Relaxed point defects in ZnSiAl4As6 (I-42d)

Each is one defect in a periodic cell, named by the atoms that it adds and removes. Nearby atoms may have rearranged, and its site needn't be the most stable one. Unless it was free, the lattice is the bulk crystal's, which may come from another functional.

One As vacancy (Al32As47Si8Zn8, charge -3), loosely relaxed in r2SCAN:
95
Lattice="0 11.3069 0 11.3069 5.6534 0 2.8267 -2.8267 -16.818" pbc="T T T"
Zn 8.494 2.883 -16.789
Si 5.611 5.72 -16.771
Si 11.335 5.709 -16.805
Zn 8.387 8.496 -16.787
Zn 14.083 8.456 -16.789
Si 11.27 11.306 -16.781
Si 5.437 0.055 -16.587
Zn 2.808 -2.52 -16.506
As 7.073 1.44 -15.462
As 9.936 4.318 -15.451
As 12.644 12.705 -15.468
As 4.279 4.257 -15.449
As 12.864 6.841 -15.412
As 6.896 7.152 -15.377
As 9.942 9.855 -15.446
Al 3.651 -0.84 -14.84
Al 2.815 5.663 -14.067
Al 8.437 5.713 -14.079
Al 11.413 8.365 -14.086
Al 8.482 11.295 -14.068
Al 5.67 2.799 -13.984
Al 11.341 2.867 -13.977
Al 5.405 8.715 -13.964
As 4.186 1.198 -12.853
As 12.935 4.28 -12.768
As 7.127 4.249 -12.606
As 4.188 7.018 -12.567
As 9.896 7.036 -12.625
As 12.779 9.843 -12.639
As 7.17 9.863 -12.587
As 9.865 12.711 -12.616
Al 5.66 0 -11.297
Al 2.9 2.686 -11.323
Al 11.416 5.568 -11.326
Al 8.494 2.816 -11.172
Al 5.649 5.628 -11.215
Al 2.777 8.474 -11.21
Al 8.532 8.454 -11.176
Al 11.319 11.271 -11.242
As 7.024 1.417 -9.782
As 4.269 4.141 -9.817
As 9.974 4.215 -9.801
As 7.035 7.077 -9.774
As 12.706 7.066 -9.818
As 9.959 9.85 -9.757
As 4.286 9.862 -9.804
As 12.667 12.721 -9.767
Zn 2.84 -0.012 -8.441
Si 5.652 2.805 -8.424
Zn 2.833 5.617 -8.447
Zn 8.507 5.643 -8.433
Si 5.65 8.485 -8.434
Si 11.348 8.465 -8.424
Zn 8.478 11.289 -8.42
Si 11.297 14.118 -8.414
As 7.042 4.198 -7.067
As 4.249 7.11 -7.072
As 9.929 7.109 -7.056
As 1.383 9.858 -7.065
As 4.253 1.454 -7.041
As 1.399 4.201 -7.033
As 7.023 9.858 -7.042
As 9.889 12.764 -7.04
Al 5.645 5.661 -5.667
Al 2.825 2.832 -5.572
Al 8.45 2.832 -5.573
Al 11.308 5.657 -5.642
Al 2.815 8.499 -5.602
Al 8.478 8.49 -5.603
Al 5.631 11.316 -5.622
Al 11.3 11.329 -5.635
As 1.399 1.382 -4.182
As 4.227 4.319 -4.193
As 9.875 4.298 -4.196
As 7.039 7.043 -4.214
As 1.39 7.084 -4.186
As 4.194 9.97 -4.17
As 9.867 9.963 -4.199
As 7.013 12.707 -4.158
Al 5.634 8.513 -2.787
Al 11.294 8.52 -2.771
Al 5.564 2.843 -2.717
Al 2.805 5.709 -2.741
Al 8.454 5.674 -2.746
Al 2.784 11.342 -2.659
Al 8.451 11.335 -2.724
Al 11.298 14.208 -2.723
As 1.43 4.269 -1.383
As 9.834 7.126 -1.378
As 7.065 4.214 -1.345
As 4.193 7.166 -1.331
As 7.049 9.89 -1.334
As 9.85 12.787 -1.334
As 1.34 9.981 -1.213
As 4.09 12.839 -1.236

One As vacancy (Al32As47Si8Zn8, charge +1), loosely relaxed in r2SCAN:
95
Lattice="0 11.3069 0 11.3069 5.6534 0 2.8267 -2.8267 -16.818" pbc="T T T"
Si 5.641 5.641 -16.811
Si 11.287 5.655 -16.814
Si 5.51 -0.079 -16.627
As 7.016 1.377 -15.464
As 4.287 4.246 -15.462
As 9.911 4.266 -15.466
As 12.705 7.034 -15.494
As 7.018 7.069 -15.499
As 9.95 9.896 -15.459
As 12.63 12.664 -15.413
Al 2.877 0.02 -14.115
Al 2.835 5.627 -14.074
Al 8.478 5.678 -14.06
Al 8.501 11.327 -14.087
Al 5.699 2.838 -14.014
Al 11.278 2.845 -14.003
Al 11.34 8.476 -14.006
Al 5.74 8.395 -13.922
As 12.816 4.232 -12.67
As 4.236 1.398 -12.648
As 7.122 4.263 -12.613
As 4.164 7.078 -12.625
As 9.865 7.075 -12.628
As 7.112 9.925 -12.634
As 12.779 9.892 -12.611
As 9.851 12.722 -12.609
Al 5.659 0.006 -11.2
Al 2.827 2.806 -11.178
Al 8.487 2.837 -11.161
Al 5.666 5.664 -11.218
Al 11.336 5.663 -11.245
Al 8.484 8.474 -11.171
Al 11.312 11.308 -11.218
Al 2.824 8.493 -11.143
As 7.036 1.445 -9.768
As 4.283 4.212 -9.794
As 9.967 4.221 -9.788
As 7.024 7.101 -9.77
As 12.692 7.076 -9.772
As 4.29 9.877 -9.76
As 9.93 9.879 -9.778
As 12.681 12.74 -9.767
Zn 2.831 -0.007 -8.391
Si 5.659 2.834 -8.414
Zn 2.835 5.645 -8.415
Zn 8.498 5.655 -8.43
Si 5.655 8.484 -8.395
Si 11.309 8.481 -8.424
Zn 8.483 11.307 -8.401
Si 11.312 14.135 -8.403
As 4.267 1.465 -7.056
As 1.39 4.202 -7.063
As 7.057 4.206 -7.067
As 9.92 7.112 -7.065
As 4.264 7.103 -7.048
As 1.394 9.846 -7.04
As 7.048 9.856 -7.044
As 9.909 12.771 -7.046
Al 5.662 5.65 -5.654
Al 11.31 5.662 -5.66
Al 5.653 11.316 -5.651
Al 11.31 11.314 -5.66
Al 2.827 2.835 -5.605
Al 8.461 2.829 -5.588
Al 2.831 8.475 -5.585
Al 8.491 8.482 -5.6
As 1.416 1.374 -4.207
As 4.238 4.29 -4.2
As 9.894 4.292 -4.211
As 1.421 7.008 -4.187
As 7.072 7.025 -4.203
As 4.24 9.949 -4.196
As 9.899 9.947 -4.205
As 7.04 12.684 -4.173
Al 5.61 2.835 -2.767
Al 8.477 5.646 -2.757
Al 5.657 8.488 -2.813
Al 11.332 8.505 -2.812
Al 8.483 11.314 -2.756
Al 11.303 14.136 -2.824
Al 2.832 5.635 -2.723
Al 2.844 11.342 -2.745
As 4.216 7.124 -1.358
As 9.872 7.141 -1.362
As 1.455 9.86 -1.36
As 7.088 9.859 -1.358
As 9.879 12.77 -1.363
As 1.445 4.169 -1.323
As 7.087 4.199 -1.349
As 4.154 12.791 -1.284
Zn 11.072 16.743 -0.182
Zn 5.633 5.648 -0.017
Zn 0.014 5.653 -0.041
Zn 5.656 11.336 -0.036
Si 8.465 14.113 -0.011

One As vacancy (Al32As47Si8Zn8, charge -1), loosely relaxed in r2SCAN:
95
Lattice="0 11.3069 0 11.3069 5.6534 0 2.8267 -2.8267 -16.818" pbc="T T T"
Zn 2.853 2.766 -16.813
Zn 8.491 2.857 -16.797
Si 5.651 5.696 -16.776
Si 11.349 5.673 -16.77
Zn 8.426 8.503 -16.8
Si 11.298 11.289 -16.805
Si 5.507 -0.082 -16.712
As 7.053 1.386 -15.508
As 4.288 4.257 -15.459
As 9.898 4.33 -15.439
As 12.889 6.848 -15.398
As 6.825 7.234 -15.397
As 9.987 9.855 -15.44
As 12.63 12.682 -15.386
Al 3.236 -0.492 -14.153
Al 8.379 5.765 -14.084
Al 8.471 11.295 -14.095
Al 5.699 2.794 -14.037
Al 11.256 2.871 -13.964
Al 2.838 5.626 -14.031
Al 11.422 8.373 -14.035
Al 5.186 8.785 -14.03
As 4.222 1.325 -12.706
As 7.039 9.887 -12.693
As 12.78 4.239 -12.617
As 7.11 4.252 -12.628
As 4.161 7.04 -12.569
As 9.851 7.073 -12.637
As 12.772 9.855 -12.609
As 9.829 12.699 -12.608
Al 5.672 0.007 -11.236
Al 2.851 2.749 -11.224
Al 8.476 2.833 -11.171
Al 5.643 5.639 -11.222
Al 11.305 5.644 -11.245
Al 8.436 8.489 -11.23
Al 11.299 11.285 -11.227
Al 2.778 8.449 -11.145
As 7.03 1.438 -9.767
As 4.275 4.174 -9.794
As 9.939 4.216 -9.775
As 7.023 7.088 -9.788
As 12.671 7.079 -9.786
As 4.28 9.867 -9.788
As 9.905 9.861 -9.793
As 12.652 12.715 -9.747
Zn 2.834 -0.002 -8.428
Si 5.654 2.821 -8.409
Zn 2.833 5.628 -8.424
Zn 8.484 5.662 -8.427
Si 5.654 8.485 -8.427
Si 11.3 8.481 -8.431
Zn 8.484 11.305 -8.413
Si 11.3 14.13 -8.405
As 1.382 4.199 -7.055
As 7.051 4.206 -7.062
As 4.27 7.106 -7.066
As 9.918 7.112 -7.056
As 1.397 9.858 -7.062
As 7.044 9.851 -7.054
As 4.262 1.454 -7.048
As 9.91 12.765 -7.045
Al 5.672 5.668 -5.656
Al 11.323 5.665 -5.658
Al 2.834 2.842 -5.597
Al 8.48 2.835 -5.598
Al 2.842 8.496 -5.61
Al 8.489 8.491 -5.596
Al 5.664 11.315 -5.648
Al 11.31 11.322 -5.646
As 1.426 1.377 -4.203
As 4.252 4.317 -4.211
As 9.905 4.295 -4.207
As 7.084 7.035 -4.184
As 1.426 7.055 -4.212
As 4.255 9.947 -4.196
As 9.89 9.955 -4.195
As 7.078 12.689 -4.198
Al 5.655 2.847 -2.8
Al 2.845 5.702 -2.751
Al 5.682 8.51 -2.776
Al 11.359 8.539 -2.805
Al 11.312 14.148 -2.797
Al 8.508 5.658 -2.736
Al 8.486 11.33 -2.725
Al 2.88 11.361 -2.737
As 1.486 4.244 -1.399
As 9.905 7.153 -1.35
As 1.462 9.89 -1.353
As 4.23 12.822 -1.352
As 7.106 4.216 -1.342
As 4.229 7.161 -1.335
As 7.107 9.877 -1.304
As 9.9 12.765 -1.324
Zn 11.125 16.792 -0.108

One As vacancy (Al32As47Si8Zn8, charge -2, atomic moments summing to 0.4 μB), relaxed in r2SCAN:
95
Lattice="0 11.3069 0 11.3069 5.6534 0 2.8267 -2.8267 -16.818" pbc="T T T"
Zn 8.5 2.884 -16.797
Si 5.624 5.706 -16.781
Si 11.344 5.693 -16.804
Zn 8.394 8.516 -16.789
Zn 14.102 8.47 -16.811
Si 11.285 11.309 -16.792
Si 5.409 0.098 -16.608
Zn 2.869 -2.624 -16.466
As 7.072 1.437 -15.475
As 4.286 4.252 -15.454
As 9.932 4.321 -15.446
As 12.868 6.864 -15.439
As 6.889 7.156 -15.394
As 9.967 9.858 -15.445
As 12.639 12.69 -15.425
Al 3.522 -0.655 -14.715
Al 2.812 5.63 -14.057
Al 8.425 5.714 -14.075
Al 11.416 8.363 -14.065
Al 8.472 11.285 -14.082
Al 5.685 2.802 -13.997
Al 11.315 2.861 -13.967
Al 5.307 8.643 -14.031
As 4.209 1.211 -12.83
As 12.92 4.27 -12.76
As 7.093 9.841 -12.666
As 7.122 4.247 -12.604
As 4.16 7.003 -12.563
As 9.883 7.041 -12.633
As 12.774 9.834 -12.625
As 9.848 12.696 -12.614
Al 2.881 2.681 -11.305
Al 11.399 5.583 -11.321
Al 5.668 11.29 -11.286
Al 8.489 2.811 -11.169
Al 5.65 5.628 -11.21
Al 2.774 8.472 -11.194
Al 8.486 8.46 -11.21
Al 11.312 11.271 -11.234
As 7.023 1.413 -9.783
As 4.269 4.134 -9.822
As 9.975 4.211 -9.807
As 7.031 7.079 -9.774
As 12.696 7.058 -9.813
As 9.928 9.85 -9.778
As 4.283 9.861 -9.8
As 12.663 12.721 -9.764
Zn 2.838 -0.014 -8.435
Si 5.654 2.804 -8.422
Zn 2.834 5.614 -8.447
Zn 8.514 5.645 -8.44
Si 5.648 8.482 -8.428
Si 11.327 8.466 -8.44
Zn 8.477 11.29 -8.414
Si 11.296 14.12 -8.41
As 7.051 4.2 -7.073
As 4.259 7.1 -7.065
As 9.926 7.112 -7.061
As 1.387 9.855 -7.063
As 4.253 1.453 -7.047
As 1.385 4.202 -7.049
As 7.025 9.854 -7.041
As 9.89 12.764 -7.038
Al 5.669 5.661 -5.656
Al 2.822 2.837 -5.588
Al 8.452 2.833 -5.574
Al 11.315 5.663 -5.65
Al 2.827 8.501 -5.603
Al 8.482 8.49 -5.601
Al 5.636 11.319 -5.627
Al 11.301 11.331 -5.635
As 1.407 1.384 -4.187
As 4.233 4.317 -4.203
As 9.885 4.303 -4.201
As 7.073 7.038 -4.187
As 1.396 7.092 -4.19
As 4.209 9.97 -4.167
As 9.872 9.96 -4.194
As 7.017 12.706 -4.156
Al 2.824 5.721 -2.761
Al 5.652 8.514 -2.786
Al 11.309 8.523 -2.777
Al 5.57 2.849 -2.722
Al 8.498 5.669 -2.717
Al 8.457 11.335 -2.725
Al 2.804 11.355 -2.667
Al 11.299 14.209 -2.736
As 1.434 4.294 -1.408
As 7.079 4.218 -1.34
As 9.907 7.114 -1.316
As 4.207 7.164 -1.337
As 7.064 9.888 -1.321
As 9.86 12.789 -1.339
As 1.366 9.973 -1.223
As 4.088 12.858 -1.229

One Zn vacancy (Al32As48Si8Zn7, charge -2), loosely relaxed in r2SCAN:
95
Lattice="0 11.3069 0 11.3069 5.6534 0 2.8267 -2.8267 -16.818" pbc="T T T"
Si 5.63 -0.023 -16.776
Zn 2.829 2.824 -16.813
Zn 8.501 2.821 -16.816
Si 11.331 11.328 -16.772
As 4.2 -1.479 -15.608
As 12.76 12.789 -15.607
As 7.03 1.397 -15.462
As 4.289 4.269 -15.465
As 9.945 4.269 -15.466
As 7.016 7.038 -15.462
As 12.671 7.039 -15.463
As 9.927 9.907 -15.463
Al 2.87 -0.05 -14.14
Al 11.353 2.78 -14.081
Al 2.78 5.703 -14.142
Al 8.48 5.651 -14.088
Al 5.604 8.528 -14.081
Al 8.479 11.306 -14.072
Al 5.652 2.83 -14.024
Al 11.306 8.477 -14.024
As 4.19 1.399 -12.639
As 7.113 4.242 -12.617
As 12.772 4.234 -12.642
As 4.187 7.07 -12.643
As 9.844 7.065 -12.617
As 7.098 9.891 -12.632
As 12.769 9.907 -12.638
As 9.86 12.722 -12.631
Al 5.652 0.002 -11.236
Al 2.825 2.826 -11.196
Al 8.49 2.826 -11.18
Al 11.316 5.642 -11.248
Al 5.641 5.664 -11.246
Al 2.825 8.478 -11.187
Al 8.467 8.482 -11.18
Al 11.307 11.304 -11.235
As 7.029 1.435 -9.774
As 4.282 4.215 -9.781
As 9.943 4.217 -9.774
As 7.017 7.088 -9.774
As 12.677 7.089 -9.783
As 4.281 9.871 -9.775
As 9.93 9.871 -9.774
As 12.681 12.737 -9.769
Zn 2.826 -0.001 -8.413
Si 5.654 2.828 -8.411
Zn 2.829 5.643 -8.405
Zn 8.482 5.652 -8.415
Si 5.65 8.482 -8.408
Si 11.305 8.479 -8.412
Zn 8.48 11.306 -8.401
Si 11.309 14.129 -8.406
As 4.257 1.459 -7.048
As 1.388 4.194 -7.041
As 7.048 4.198 -7.049
As 4.266 7.106 -7.043
As 9.915 7.108 -7.05
As 1.39 9.853 -7.048
As 7.037 9.853 -7.041
As 9.915 12.764 -7.038
Al 2.815 2.816 -5.572
Al 8.488 2.839 -5.572
Al 5.665 5.655 -5.636
Al 11.305 5.654 -5.631
Al 2.826 8.479 -5.584
Al 8.48 8.481 -5.584
Al 5.64 11.308 -5.636
Al 11.307 11.307 -5.627
As 1.407 1.363 -4.178
As 4.238 4.287 -4.203
As 9.897 4.292 -4.177
As 1.413 7.03 -4.186
As 7.084 7.015 -4.186
As 4.222 9.945 -4.186
As 9.893 9.931 -4.187
As 7.066 12.675 -4.201
Al 5.653 2.829 -2.791
Al 5.653 8.48 -2.803
Al 2.827 5.651 -2.734
Al 8.53 5.697 -2.678
Al 11.258 8.438 -2.737
Al 2.774 11.263 -2.68
Al 8.479 11.31 -2.735
Al 11.35 14.176 -2.737
As 1.441 4.191 -1.353
As 7.099 4.186 -1.355
As 4.229 7.103 -1.354
As 7.076 9.86 -1.355
As 4.208 12.774 -1.36
As 9.866 12.766 -1.351
As 9.957 7.031 -1.215
As 1.345 9.93 -1.216
Si 2.803 8.503 -0.041
Si 8.503 8.461 -0.042
Zn 5.63 11.31 -0.001

One Zn vacancy (Al32As48Si8Zn7, charge -1, atomic moments summing to 0.5 μB), loosely relaxed in r2SCAN:
95
Lattice="0 11.3069 0 11.3069 5.6534 0 2.8267 -2.8267 -16.818" pbc="T T T"
Si 5.652 0.001 -16.799
Zn 2.829 2.823 -16.813
Si 11.307 11.302 -16.807
As 4.217 -1.459 -15.629
As 12.735 12.76 -15.626
As 7.032 1.4 -15.456
As 4.294 4.256 -15.463
As 9.927 4.272 -15.464
As 7.028 7.036 -15.462
As 12.666 7.049 -15.462
As 9.928 9.906 -15.461
Al 2.847 -0.046 -14.145
Al 11.349 2.808 -14.09
Al 2.809 5.698 -14.146
Al 8.478 5.653 -14.069
Al 5.607 8.505 -14.089
Al 8.481 11.305 -14.074
Al 5.653 2.824 -14.012
Al 11.305 8.481 -14.014
As 4.186 1.389 -12.647
As 7.112 4.237 -12.612
As 12.771 4.233 -12.644
As 4.188 7.073 -12.644
As 9.846 7.067 -12.612
As 7.088 9.893 -12.645
As 12.77 9.92 -12.648
As 9.873 12.719 -12.645
Al 5.649 0 -11.233
Al 2.827 2.83 -11.202
Al 8.5 2.823 -11.181
Al 11.315 5.644 -11.24
Al 5.643 5.662 -11.24
Al 2.824 8.478 -11.182
Al 8.46 8.484 -11.181
Al 11.31 11.308 -11.229
As 7.034 1.43 -9.777
As 4.28 4.215 -9.781
As 9.947 4.212 -9.769
As 7.014 7.091 -9.772
As 12.678 7.097 -9.786
As 4.28 9.87 -9.773
As 9.923 9.877 -9.776
As 12.687 12.736 -9.764
Zn 2.824 0.004 -8.421
Si 5.659 2.828 -8.415
Zn 2.831 5.641 -8.397
Zn 8.483 5.654 -8.421
Si 5.649 8.483 -8.403
Si 11.301 8.483 -8.415
Zn 8.479 11.306 -8.393
Si 11.313 14.127 -8.402
As 4.257 1.459 -7.054
As 7.053 4.2 -7.054
As 9.916 7.106 -7.054
As 1.392 9.858 -7.05
As 1.384 4.196 -7.039
As 4.267 7.108 -7.036
As 7.034 9.851 -7.032
As 9.918 12.761 -7.032
Al 2.817 2.82 -5.582
Al 8.486 2.836 -5.578
Al 5.672 5.654 -5.638
Al 11.305 5.655 -5.636
Al 2.822 8.486 -5.585
Al 8.485 8.476 -5.586
Al 5.632 11.311 -5.636
Al 11.307 11.305 -5.617
As 1.408 1.361 -4.177
As 4.238 4.289 -4.208
As 9.897 4.293 -4.177
As 1.409 7.044 -4.175
As 7.092 7.016 -4.176
As 4.212 9.948 -4.173
As 9.898 9.914 -4.174
As 7.067 12.672 -4.205
Al 5.65 2.826 -2.809
Al 5.652 8.482 -2.806
Al 2.828 5.657 -2.746
Al 8.522 5.671 -2.675
Al 11.289 8.437 -2.729
Al 2.779 11.29 -2.672
Al 8.478 11.303 -2.746
Al 11.325 14.175 -2.732
As 1.445 4.203 -1.355
As 7.082 4.182 -1.361
As 4.23 7.101 -1.36
As 7.076 9.859 -1.361
As 4.22 12.777 -1.358
As 9.865 12.752 -1.356
As 9.933 7.044 -1.195
As 1.366 9.911 -1.194
Zn 5.668 5.646 0
Si 2.826 8.48 -0.016
Si 8.479 8.481 -0.016
Zn 5.636 11.307 -0.002

One Al vacancy (Al31As48Si8Zn8, charge -3), relaxed in r2SCAN:
95
Lattice="0 11.3069 0 11.3069 5.6534 0 2.8267 -2.8267 -16.818" pbc="T T T"
As 4.288 -1.4 -15.455
As 7.021 1.401 -15.463
As 4.283 4.265 -15.476
As 9.939 4.261 -15.471
As 7.019 7.046 -15.473
As 12.691 7.047 -15.464
As 9.931 9.916 -15.463
As 12.677 12.7 -15.467
Al 2.83 -0.002 -14.061
Al 2.832 5.654 -14.068
Al 8.48 5.659 -14.076
Al 8.475 11.311 -14.068
Al 5.643 2.829 -14.014
Al 11.309 2.831 -14.007
Al 5.656 8.473 -14.001
Al 11.317 8.486 -14.015
As 4.194 1.414 -12.604
As 7.104 4.242 -12.629
As 12.77 4.24 -12.605
As 4.191 7.067 -12.604
As 9.861 7.07 -12.628
As 7.113 9.898 -12.609
As 12.77 9.898 -12.608
As 9.85 12.718 -12.614
Al 8.466 2.828 -11.163
Al 5.661 5.653 -11.199
Al 11.303 5.658 -11.198
Al 8.496 8.481 -11.16
Al 5.637 11.29 -11.188
Al 11.327 11.329 -11.188
Al 2.828 2.829 -11.132
Al 2.827 8.481 -11.121
As 7.02 1.431 -9.761
As 9.916 4.214 -9.787
As 7.045 7.094 -9.785
As 9.943 9.881 -9.762
As 4.276 4.232 -9.744
As 12.691 7.078 -9.744
As 4.289 9.859 -9.731
As 12.675 12.757 -9.73
Si 5.644 2.822 -8.385
Zn 8.483 5.652 -8.409
Si 5.624 8.398 -8.353
Si 11.319 8.488 -8.387
Zn 8.481 11.307 -8.368
Si 11.338 14.22 -8.356
Zn 2.748 -0.097 -8.309
Zn 2.914 5.753 -8.309
As 7.024 9.851 -7.054
As 9.94 12.766 -7.055
As 4.264 1.425 -7.042
As 1.393 4.232 -7.044
As 7.042 4.2 -7.04
As 9.922 7.112 -7.04
As 4.171 7.293 -6.92
As 1.483 9.674 -6.923
Al 11.374 5.586 -5.741
Al 5.589 5.726 -5.741
Al 2.829 2.83 -5.603
Al 8.452 8.473 -5.602
Al 5.609 11.251 -5.576
Al 11.353 11.366 -5.575
Al 8.511 14.142 -5.604
As 1.51 7.117 -4.299
As 4.148 9.843 -4.301
As 1.418 1.345 -4.22
As 4.241 4.313 -4.219
As 9.927 4.295 -4.21
As 7.038 7.012 -4.208
As 9.883 9.927 -4.221
As 7.081 12.688 -4.222
Al 5.595 8.553 -2.887
Al 11.369 14.063 -2.886
Al 5.643 2.834 -2.839
Al 2.747 5.701 -2.825
Al 8.484 5.654 -2.79
Al 11.319 8.473 -2.839
Al 2.909 11.259 -2.828
Al 8.481 11.308 -2.764
As 1.447 4.192 -1.37
As 7.084 4.207 -1.37
As 4.209 7.114 -1.402
As 9.881 7.101 -1.366
As 7.086 9.837 -1.371
As 1.447 9.85 -1.4
As 4.208 12.768 -1.372
As 9.874 12.781 -1.374
Si 2.826 2.825 -0.008
Zn 5.63 5.674 -0.034
Si 2.827 8.481 -0.04
Si 8.489 8.485 -0.016
Zn 0.027 11.286 -0.027
Zn 5.651 11.308 -0.032
Zn 11.307 11.307 -0.035
Si 8.474 14.133 -0.016

One Al vacancy (Al31As48Si8Zn8, charge -2, atomic moments summing to 0.5 μB), relaxed in r2SCAN:
95
Lattice="0 11.3069 0 11.3069 5.6534 0 2.8267 -2.8267 -16.818" pbc="T T T"
As 4.288 -1.389 -15.464
As 7.021 1.398 -15.468
As 4.287 4.264 -15.473
As 9.938 4.262 -15.472
As 7.022 7.049 -15.47
As 12.693 7.045 -15.462
As 9.93 9.915 -15.458
As 12.679 12.698 -15.465
Al 2.832 0 -14.061
Al 2.832 5.649 -14.066
Al 8.481 5.658 -14.074
Al 8.475 11.312 -14.071
Al 5.649 2.83 -14.017
Al 11.308 2.829 -14.011
Al 5.656 8.481 -14.008
Al 11.316 8.482 -14.017
As 4.196 1.42 -12.608
As 7.109 4.242 -12.623
As 12.77 4.238 -12.609
As 4.195 7.067 -12.609
As 9.863 7.066 -12.624
As 7.115 9.899 -12.612
As 12.772 9.885 -12.608
As 9.848 12.718 -12.615
Al 5.649 0 -11.205
Al 8.47 2.825 -11.162
Al 5.66 5.653 -11.204
Al 11.308 5.653 -11.203
Al 8.495 8.48 -11.165
Al 11.316 11.308 -11.208
Al 2.831 2.823 -11.129
Al 2.829 8.479 -11.136
As 7.021 1.436 -9.757
As 9.918 4.22 -9.777
As 7.051 7.087 -9.782
As 4.308 9.86 -9.758
As 9.944 9.869 -9.759
As 12.669 12.74 -9.757
As 4.275 4.235 -9.741
As 12.69 7.066 -9.732
Si 5.644 2.828 -8.382
Zn 8.48 5.648 -8.395
Si 5.642 8.42 -8.378
Si 11.321 8.481 -8.378
Zn 8.478 11.298 -8.38
Si 11.315 14.166 -8.389
Zn 2.822 -0.08 -8.338
Zn 2.873 5.735 -8.331
As 7.039 9.844 -7.056
As 9.913 12.764 -7.057
As 4.274 1.43 -7.028
As 1.391 4.23 -7.036
As 7.019 4.223 -7.032
As 9.938 7.085 -7.034
As 4.162 7.295 -6.971
As 1.465 9.698 -6.99
Al 11.369 5.575 -5.678
Al 5.577 5.75 -5.702
Al 2.828 2.83 -5.599
Al 8.489 2.844 -5.6
Al 8.468 8.466 -5.599
Al 5.624 11.242 -5.579
Al 11.333 11.367 -5.59
As 1.471 7.146 -4.31
As 4.166 9.824 -4.304
As 1.432 1.339 -4.208
As 4.229 4.323 -4.216
As 9.908 4.283 -4.192
As 7.044 7.027 -4.199
As 9.886 9.93 -4.215
As 7.077 12.685 -4.216
Al 5.612 8.558 -2.862
Al 11.346 14.072 -2.854
Al 5.642 2.838 -2.836
Al 2.76 5.735 -2.831
Al 8.476 5.659 -2.776
Al 11.32 8.473 -2.833
Al 2.907 11.237 -2.822
Al 8.481 11.31 -2.755
As 1.448 4.209 -1.389
As 7.082 4.205 -1.366
As 4.215 7.122 -1.394
As 9.882 7.103 -1.365
As 1.443 9.849 -1.389
As 7.092 9.845 -1.359
As 4.21 12.763 -1.382
As 9.872 12.773 -1.357
Si 2.828 2.832 -0.021
Zn 0.008 5.648 -0.025
Zn 5.631 5.671 -0.03
Si 2.828 8.483 -0.03
Si 8.492 8.485 -0.01
Zn 0.024 11.291 -0.02
Zn 5.65 11.314 -0.025
Si 8.472 14.133 -0.007

One Si vacancy (Al32As48Si7Zn8, charge -4), relaxed in r2SCAN:
95
Lattice="0 11.3069 0 11.3069 5.6534 0 2.8267 -2.8267 -16.818" pbc="T T T"
Zn 2.901 2.885 -16.705
Zn 8.405 8.42 -16.703
As 4.296 -1.411 -15.464
As 7.012 1.411 -15.462
As 9.902 4.269 -15.462
As 4.399 4.36 -15.544
As 6.907 6.943 -15.545
As 12.668 7.042 -15.471
As 9.945 9.919 -15.474
As 12.718 12.695 -15.463
Al 2.837 -0.011 -14.096
Al 11.309 2.827 -14.063
Al 5.542 2.879 -14.071
Al 2.897 5.546 -14.132
Al 8.409 5.76 -14.132
Al 5.765 8.427 -14.074
Al 8.471 11.316 -14.096
Al 11.304 8.481 -14.014
As 4.192 1.387 -12.601
As 7.11 4.242 -12.644
As 12.767 4.232 -12.627
As 4.197 7.065 -12.646
As 9.859 7.053 -12.603
As 7.119 9.914 -12.602
As 12.752 9.905 -12.605
As 9.849 12.729 -12.629
Al 5.652 5.653 -11.269
Al 2.82 2.821 -11.187
Al 8.464 2.843 -11.199
Al 11.318 5.65 -11.232
Al 2.844 8.463 -11.198
Al 8.487 8.484 -11.182
Al 5.654 11.302 -11.22
Al 11.296 11.311 -11.233
As 7.028 1.44 -9.771
As 4.28 4.22 -9.784
As 9.938 4.214 -9.776
As 7.021 7.087 -9.782
As 12.686 7.086 -9.764
As 4.283 9.858 -9.765
As 9.933 9.875 -9.764
As 12.675 12.749 -9.778
Zn 2.827 -0.017 -8.4
Si 5.648 2.829 -8.418
Zn 2.83 5.658 -8.418
Zn 8.481 5.656 -8.423
Si 5.656 8.469 -8.403
Si 11.313 8.485 -8.411
Zn 8.479 11.309 -8.401
Si 11.307 14.135 -8.406
As 4.267 1.449 -7.054
As 1.392 4.207 -7.054
As 7.044 4.195 -7.063
As 9.917 7.117 -7.06
As 4.262 7.105 -7.039
As 1.388 9.845 -7.035
As 7.041 9.853 -7.044
As 9.919 12.762 -7.042
Al 2.829 2.827 -5.598
Al 8.47 2.829 -5.59
Al 5.663 5.644 -5.636
Al 11.298 5.663 -5.637
Al 2.828 8.476 -5.552
Al 8.488 8.482 -5.588
Al 5.636 11.291 -5.62
Al 11.326 11.324 -5.621
As 1.416 1.384 -4.216
As 4.24 4.27 -4.214
As 9.875 4.283 -4.22
As 1.422 7.018 -4.176
As 7.084 7.026 -4.217
As 4.231 9.941 -4.18
As 9.893 9.946 -4.198
As 7.072 12.667 -4.197
Al 5.641 2.815 -2.782
Al 11.321 8.493 -2.781
Al 2.937 5.714 -2.685
Al 8.481 5.654 -2.741
Al 5.592 8.379 -2.747
Al 2.719 11.248 -2.689
Al 8.483 11.307 -2.705
Al 11.368 14.239 -2.749
As 1.452 4.221 -1.357
As 7.057 9.85 -1.357
As 4.205 12.74 -1.359
As 9.908 12.765 -1.358
As 7.094 4.189 -1.344
As 9.873 7.114 -1.344
As 4.12 7.222 -1.278
As 1.543 9.735 -1.285
Zn 5.582 5.714 -0.103
Zn 0.084 11.24 -0.11
Si 2.828 2.826 0
Si 8.451 8.481 -0.001
Si 8.516 14.134 0.001
